Relaxed point defects in ErAl2 (P6/mmm)

Each is one defect in a periodic cell, named by the atoms that it adds and removes. Nearby atoms may have rearranged, and its site needn't be the most stable one. Unless it was free, the lattice is the bulk crystal's, which may come from another functional.

One interstitial H atom (Al6Er3H), relaxed in r2SCAN with the lattice free:
10
Lattice="4.5172 0 3.4446 -2.2586 3.912 3.4446 0 -0.0001 10.3337" pbc="T T T"
Al 2.303 1.349 5.202
Al 0.06 2.644 5.202
Al 2.303 1.349 8.385
Al 0.044 2.672 8.647
Er 0.165 0.115 10.369
Er 4.44 0.115 10.369
H 2.303 1.349 10.369
Er 2.303 3.817 10.369
Al 0.028 2.644 12.091
Al 2.303 1.349 12.353
